Relaxed structures from a DFT study of an As vacancy near the interface of Al2O3 on cation-terminated In0.5Ga0.5As(001)

They can include metastable forms and reference structures, such as a clean host or a free molecule. Learned potentials proposed many of the starting structures, and made any amorphous part.

A periodic cell (Al58As47Ga28H2In28O98, charge -2, net moment 1 μB), relaxed in HSE06:
261
Lattice="11.849 0 0 0 11.7451 0 0.4268 0.5867 31.418" pbc="T T T"
In 6.563 5.593 0.07
O 7.934 10.725 0.138
In 0.504 0.179 0.171
In 6.377 0.564 0.299
Ga 3.153 3.216 0.446
In 11.357 6.726 0.392
Ga 9.003 9.397 0.893
Ga 3.088 9.333 0.988
As 10.174 4.747 1.607
As 4.791 4.529 1.787
As 7.615 7.53 1.76
As 1.68 7.559 1.85
As 1.748 1.767 1.881
As 4.689 10.905 1.918
As 10.502 10.962 1.976
In 0.062 3.413 3.047
In 6.593 2.758 3.152
Ga 3.263 6.07 3.195
In 6.109 9.111 3.234
Ga 9.07 6.162 3.252
In 0.146 9.228 3.325
Ga 3.154 0.437 3.394
Ga 8.883 0.605 3.383
As 1.785 4.678 4.631
As 4.595 1.879 4.744
As 10.442 1.959 4.739
As 7.686 4.671 4.689
As 4.463 7.68 4.68
As 10.398 7.687 4.719
As 7.705 10.585 4.722
As 1.809 10.62 4.773
In 0.15 0.378 6.139
In 0.202 6.191 6.094
In 6.076 6.165 6.099
In 6.07 0.284 6.185
Ga 3.143 3.276 6.161
Ga 9.065 3.337 6.224
Ga 3.121 9.119 6.208
Ga 9.051 9.132 6.195
As 1.762 1.811 7.636
As 7.679 1.794 7.632
As 4.484 4.748 7.633
As 7.655 7.647 7.619
As 1.735 7.655 7.641
As 10.411 10.631 7.623
As 10.46 4.774 7.655
As 4.487 10.577 7.675
Ga 3.104 0.32 9.092
Ga 9.032 0.331 9.093
In 0.153 3.254 9.114
In 6.078 3.261 9.088
Ga 3.107 6.189 9.088
Ga 9.05 6.213 9.082
In 6.067 9.094 9.119
In 11.971 9.134 9.087
As 7.68 4.748 10.547
As 1.707 10.606 10.55
As 4.47 1.795 10.558
As 10.395 1.782 10.576
As 1.725 4.755 10.573
As 4.463 7.619 10.579
As 10.396 7.656 10.585
As 7.663 10.589 10.56
In 6.09 0.343 12.017
Ga 3.085 3.269 11.996
Ga 9.031 3.28 12.009
Ga 3.036 9.082 11.969
Ga 8.996 9.101 12.029
In 11.966 0.298 12.054
In 6.088 6.181 12.053
In 11.981 6.192 12.083
As 4.431 10.55 13.352
As 1.681 1.856 13.468
As 7.655 1.86 13.487
As 4.47 4.695 13.478
As 10.396 4.692 13.546
As 10.348 10.549 13.493
As 7.662 7.641 13.561
As 1.693 7.692 13.562
Ga 3.091 0.305 14.74
Ga 9.005 0.333 14.887
Ga 3.081 6.138 14.921
In 6.003 9.182 14.901
In 5.985 3.22 15.008
Ga 9.038 6.133 15.043
In 11.978 3.266 15.09
In 11.799 9.027 15.055
As 1.621 10.719 16.202
As 4.503 1.51 16.335
As 7.46 10.82 16.316
As 4.505 7.598 16.377
As 10.39 1.645 16.479
As 7.663 4.583 16.511
As 1.807 4.731 16.494
As 10.363 7.498 16.675
Ga 2.866 9.045 17.427
Ga 8.726 9.147 17.48
Ga 3.07 2.932 17.629
In 6.411 6.46 17.783
In 0.429 0.517 17.975
Ga 8.898 2.877 18.002
O 1.518 7.97 18.172
In 6.089 0.447 18.268
In 0.396 6.154 18.265
O 7.359 8.178 18.388
O 1.623 2.136 18.604
O 7.883 1.552 18.934
O 4.344 3.331 18.965
H 9.674 3.769 19.019
O 2.783 10.015 19.107
O 8.729 10.162 19.143
O 3.411 6.025 19.534
O 4.342 0.697 19.622
Al 1.341 8.936 19.607
O 5.694 10.209 19.724
O 0.754 4.625 19.812
Al 4.607 4.837 19.799
O 6.1 5.822 19.791
Al 7.198 9.297 19.759
O 11.5 9.335 19.866
O 11.649 11.759 19.896
Al 1.172 2.962 20.092
Al 10.189 10.627 20.11
Al 4.031 10.779 20.139
O 11.839 6.994 20.541
Al 4.392 2.251 20.572
Al 8.057 1.49 20.739
O 6.304 2.211 20.91
O 11.496 2.488 20.87
Al 3.123 6.821 21.002
O 2.303 8.333 20.971
O 9.611 0.493 21.108
O 2.629 2.923 21.102
O 7.217 8.203 21.202
Al 0.489 5.529 21.267
O 4.782 4.028 21.392
Al 6.226 6.705 21.353
Al 11.022 8.354 21.368
O 9.605 9.566 21.442
O 8.602 3.103 21.515
Al 11.457 0.794 21.563
O 3.187 10.652 21.812
Al 6.743 3.691 21.915
O 7.392 11.941 21.909
Al 10.327 3.283 21.974
O 2.162 5.675 22.023
O 4.582 6.918 21.991
O 4.339 1.225 22.181
O 10.975 4.921 22.243
O 1.248 0.935 22.378
Al 3.097 4.077 22.433
O 6.951 5.438 22.369
O 9.894 7.4 22.479
Al 8.499 8.557 22.499
O 0.357 9.052 22.545
Al 2.173 9.272 22.481
Al 6.027 1.105 22.575
Al 9.024 11.476 22.786
Al 2.89 12.157 22.786
O 10.905 11.443 23.007
O 11.012 2.408 23.348
O 6.565 2.697 23.363
Al 10.264 6.029 23.485
O 1.612 3.741 23.575
O 2.93 8.124 23.624
O 4.16 4.738 23.723
O 8.554 9.962 23.677
Al 1.009 2.067 23.779
Al 3.821 6.558 23.773
O 7.631 7.673 23.849
Al 11.812 10.216 23.834
O 8.889 1.141 23.948
Al 7.252 5.983 24.065
O 1.78 10.308 24.106
O 6.208 0.454 24.331
O 2.792 1.291 24.344
O 8.949 5.169 24.265
O 11.719 6.36 24.455
Al 7.385 1.749 24.575
Al 1.16 5.109 24.655
O 5.298 6.801 24.715
Al 10.315 1.703 24.954
Al 2.387 8.938 25.096
Al 8.184 8.927 25.101
O 12.097 1.43 25.239
O 2.573 6.001 25.17
O 10.992 9.54 25.239
Al 5.032 4.628 25.261
O 6.787 4.762 25.261
O 6.349 9.517 25.37
O 9.467 7.551 25.608
Al 8.551 4.139 25.732
Al 11.376 7.745 25.74
Al 6.086 11.206 25.778
Al 3.69 1.419 25.861
O 10.261 3.377 25.921
Al 5.387 8.142 25.884
O 7.885 2.498 26.038
O 4.548 3.021 26.002
O 1.065 4.3 26.239
O 1.215 8.317 26.226
O 3.71 8.71 26.224
O 9.75 0.497 26.29
O 4.577 11.754 26.46
O 8.567 9.691 26.697
Al 10.259 10.492 26.702
Al 0.723 0.988 26.828
O 4.424 5.378 26.849
Al 2.569 5.216 26.899
O 2.394 1.379 27.118
O 11.111 6.495 27.102
Al 9.351 6.641 27.107
O 6.508 7.461 27.11
O 12.086 11.121 27.069
O 6.95 12.012 27.132
Al 11.542 3.642 27.16
O 8.611 5.061 27.271
Al 8.425 1.264 27.394
Al 2.593 8.103 27.615
Al 4.68 3.609 27.765
O 11.578 2.012 27.886
O 1.881 6.49 27.952
Al 7.603 8.845 28.051
O 2.952 3.943 28.217
Al 5.475 6.356 28.152
O 10.793 9.417 28.198
Al 5.491 11.919 28.328
O 4.792 1.979 28.429
O 6.013 9.712 28.433
O 6.021 4.627 28.464
Al 12.094 6.212 28.517
O 8.83 7.475 28.498
O 4.124 7.579 28.463
O 8.276 2.668 28.629
Al 12.226 10.311 28.601
Al 7.742 4.332 28.658
O 12.079 4.449 28.732
Al 3.125 1.462 28.756
O 1.934 9.433 28.751
O 9.275 12.077 28.788
O 3.781 11.592 29.056
Al 10.77 1.176 29.278
Al 9.97 8.485 29.497
Al 5.203 8.555 29.484
O 8.42 9.53 29.517
Al 1.747 3.803 29.56
O 11.397 7.186 29.738
O 11.941 11.648 29.736
O 6.167 7.091 29.768
Al 8.114 11.189 29.828
O 6.549 11.988 29.772
O 1.916 2.057 29.864
Al 2.994 10.317 29.876
O 8.115 4.668 30.359
O 10.399 2.248 30.58
Ga 8.65 2.79 30.626
O 4.195 9.305 30.676
O 2.264 4.691 30.928
H 4.559 2.874 31.009
O 10.486 8.947 31.169
O 2.245 10.863 31.345

A periodic cell (Al58As48Ga28H2In28O98), relaxed in r2SCAN:
262
Lattice="11.849 0 0 0 11.7451 0 0.4268 0.5867 31.418" pbc="T T T"
Ga 9.084 3.009 0.048
In 6.607 5.67 0.02
In 0.477 0.256 0.058
O 7.948 10.656 0.16
In 11.397 6.679 0.303
Ga 3.061 3.282 0.426
In 6.168 0.12 0.46
Ga 9.037 9.343 0.896
Ga 2.925 9.219 0.953
As 10.27 4.685 1.598
As 4.549 4.84 1.636
As 7.652 1.835 1.729
As 1.753 1.729 1.848
As 7.606 7.509 1.76
As 1.555 7.493 1.862
As 10.627 10.834 1.914
As 4.483 10.668 2.032
In 0.088 3.271 3.107
Ga 9.061 0.392 3.242
In 6.005 3.298 3.175
Ga 3.127 6.127 3.232
Ga 8.961 6.079 3.23
In 6.057 8.991 3.301
Ga 3.042 0.377 3.415
In 0.119 9.15 3.36
As 10.365 1.876 4.719
As 1.727 4.658 4.657
As 7.609 4.674 4.738
As 10.338 7.591 4.696
As 7.688 10.564 4.651
As 4.495 1.823 4.755
As 4.385 7.631 4.755
As 1.739 10.575 4.824
In 0.143 6.156 6.139
In 0.084 0.345 6.175
In 6.083 0.271 6.153
Ga 3.077 3.241 6.186
Ga 8.994 3.256 6.211
In 6.028 6.168 6.188
Ga 9 9.092 6.154
Ga 3.081 9.113 6.257
As 10.381 4.715 7.649
As 7.626 7.656 7.645
As 10.352 10.573 7.623
As 1.709 1.781 7.655
As 7.643 1.756 7.657
As 4.429 4.702 7.657
As 1.7 7.628 7.664
As 4.47 10.588 7.666
Ga 3.076 0.306 9.104
Ga 9.003 0.282 9.11
In 6.035 3.23 9.113
In 11.953 3.233 9.132
Ga 3.07 6.162 9.11
Ga 9.008 6.186 9.089
In 6.033 9.104 9.142
In 11.932 9.105 9.105
As 10.365 1.742 10.593
As 4.432 1.771 10.581
As 1.691 4.732 10.582
As 7.644 4.724 10.561
As 4.439 7.599 10.589
As 10.362 7.618 10.592
As 1.684 10.583 10.556
As 7.643 10.568 10.591
In 6.07 0.331 12.039
Ga 3.054 3.258 12.007
Ga 9.008 3.257 12.017
Ga 3.021 9.069 11.976
Ga 8.982 9.068 12.041
In 11.956 0.277 12.084
In 6.066 6.166 12.084
In 11.958 6.171 12.098
As 4.413 10.53 13.361
As 1.675 1.848 13.489
As 7.647 1.843 13.501
As 4.431 4.682 13.5
As 10.331 10.51 13.51
As 10.375 4.668 13.555
As 7.669 7.614 13.586
As 1.684 7.676 13.562
Ga 3.091 0.298 14.744
Ga 9.005 0.318 14.892
Ga 3.068 6.149 14.938
In 5.997 9.16 14.9
In 5.983 3.219 15.018
In 11.947 3.241 15.109
Ga 9.032 6.092 15.069
In 11.817 9.014 15.076
As 1.627 10.725 16.2
As 4.507 1.495 16.334
As 7.471 10.79 16.305
As 4.51 7.586 16.388
As 10.382 1.606 16.497
As 7.661 4.566 16.532
As 1.78 4.74 16.491
As 10.389 7.46 16.69
Ga 2.909 9.078 17.408
Ga 8.763 9.134 17.495
Ga 3.078 2.937 17.622
In 6.429 6.463 17.794
In 0.444 0.504 18.001
Ga 8.894 2.848 18
O 1.533 8.03 18.149
In 6.096 0.418 18.272
In 0.503 6.212 18.309
O 7.387 8.184 18.392
O 1.631 2.146 18.579
O 7.867 1.521 18.915
O 4.351 3.359 18.936
H 9.662 3.724 19.025
O 2.821 10.053 19.085
O 8.757 10.188 19.119
O 3.376 6.045 19.509
O 4.349 0.726 19.592
Al 1.365 9.016 19.583
O 5.737 10.271 19.672
O 0.738 4.639 19.766
Al 4.591 4.866 19.782
O 6.085 5.852 19.791
Al 7.232 9.322 19.759
O 11.509 9.348 19.83
O 11.694 11.77 19.934
Al 1.171 2.973 20.067
Al 10.21 10.656 20.113
Al 4.055 10.813 20.138
O 11.809 6.975 20.468
Al 4.396 2.274 20.559
Al 8.048 1.497 20.731
O 11.493 2.512 20.832
O 6.301 2.23 20.885
O 2.285 8.348 20.942
Al 3.113 6.838 20.994
O 9.612 0.509 21.091
O 2.627 2.951 21.075
Al 0.478 5.529 21.249
O 7.213 8.233 21.197
Al 11.024 8.354 21.333
O 4.775 4.051 21.372
Al 6.224 6.732 21.359
O 9.61 9.567 21.412
O 8.596 3.115 21.496
Al 11.465 0.839 21.598
O 3.211 10.647 21.795
Al 6.74 3.715 21.898
O 7.38 11.946 21.894
Al 10.323 3.296 21.952
O 2.146 5.683 21.995
O 4.573 6.936 21.981
O 4.33 1.23 22.158
O 10.976 4.927 22.233
O 1.274 0.95 22.376
Al 3.102 4.094 22.426
O 6.95 5.46 22.365
O 9.91 7.404 22.462
Al 8.514 8.57 22.494
O 0.357 9.053 22.519
Al 2.176 9.273 22.466
Al 6.016 1.113 22.572
Al 9.022 11.496 22.781
Al 2.9 12.14 22.8
O 10.905 11.45 22.999
O 11.038 2.373 23.287
O 6.543 2.718 23.342
Al 10.274 6.037 23.486
O 1.632 3.758 23.578
O 2.921 8.125 23.619
O 4.181 4.751 23.716
O 8.572 9.981 23.667
Al 1.049 2.079 23.783
Al 3.845 6.576 23.787
O 7.643 7.694 23.837
Al 11.814 10.222 23.815
O 8.89 1.174 23.915
Al 7.26 6.003 24.066
O 1.793 10.333 24.072
O 6.212 0.475 24.332
O 2.819 1.295 24.35
O 8.954 5.186 24.263
O 11.745 6.372 24.44
Al 7.387 1.783 24.548
Al 1.188 5.126 24.672
O 5.321 6.838 24.713
Al 10.332 1.716 24.92
Al 8.199 8.947 25.096
Al 2.401 8.972 25.087
O 12.118 1.466 25.238
O 2.619 6.002 25.194
O 11.007 9.553 25.227
Al 5.053 4.597 25.258
O 6.799 4.781 25.265
O 6.372 9.547 25.373
O 9.476 7.567 25.596
Al 8.554 4.149 25.745
Al 11.39 7.761 25.722
Al 6.115 11.236 25.792
Al 3.711 1.419 25.872
O 10.276 3.395 25.855
Al 5.404 8.175 25.881
O 7.875 2.509 26.012
O 4.575 3.015 26.022
O 1.234 8.327 26.212
O 3.727 8.749 26.216
O 9.771 0.509 26.256
O 1.093 4.311 26.253
O 4.602 11.761 26.488
O 8.587 9.715 26.695
Al 10.283 10.516 26.692
Al 0.732 1.024 26.838
Al 2.621 5.213 26.916
O 4.501 5.356 26.881
O 12.107 11.146 27.049
O 2.415 1.395 27.134
Al 11.52 3.673 27.126
O 11.126 6.505 27.072
Al 9.358 6.644 27.094
O 6.54 7.505 27.109
O 6.985 12.02 27.17
O 8.65 5.06 27.295
Al 8.475 1.288 27.366
Al 2.608 8.121 27.599
Al 4.765 3.619 27.8
O 11.58 2.06 27.879
O 1.914 6.498 27.949
Al 7.615 8.877 28.041
Al 5.562 6.343 28.141
O 10.814 9.441 28.202
O 3.001 3.955 28.253
O 4.16 7.577 28.432
Al 5.529 11.906 28.352
O 4.849 1.987 28.459
O 8.586 2.656 28.521
O 6.153 4.606 28.521
Al 12.119 6.219 28.471
O 8.842 7.492 28.484
O 6.01 9.774 28.459
Al 12.219 10.381 28.605
Al 7.908 4.215 28.745
O 12.066 4.466 28.716
O 1.931 9.466 28.73
Al 3.171 1.49 28.757
O 9.323 12.057 28.79
O 3.82 11.619 29.104
Al 10.679 1.348 29.282
Al 1.723 3.813 29.534
Al 9.974 8.496 29.468
Al 5.194 8.572 29.466
O 8.424 9.545 29.519
O 11.405 7.175 29.697
O 11.882 11.747 29.707
O 6.201 7.131 29.75
Al 8.177 11.219 29.826
O 6.597 12.041 29.834
O 1.959 2.077 29.873
Al 2.989 10.334 29.857
O 8.299 4.731 30.446
O 10.674 2.378 30.711
O 4.159 9.282 30.674
O 2.125 4.715 30.944
H 4.532 3.017 31.01
O 10.474 8.877 31.168
O 2.176 10.842 31.312
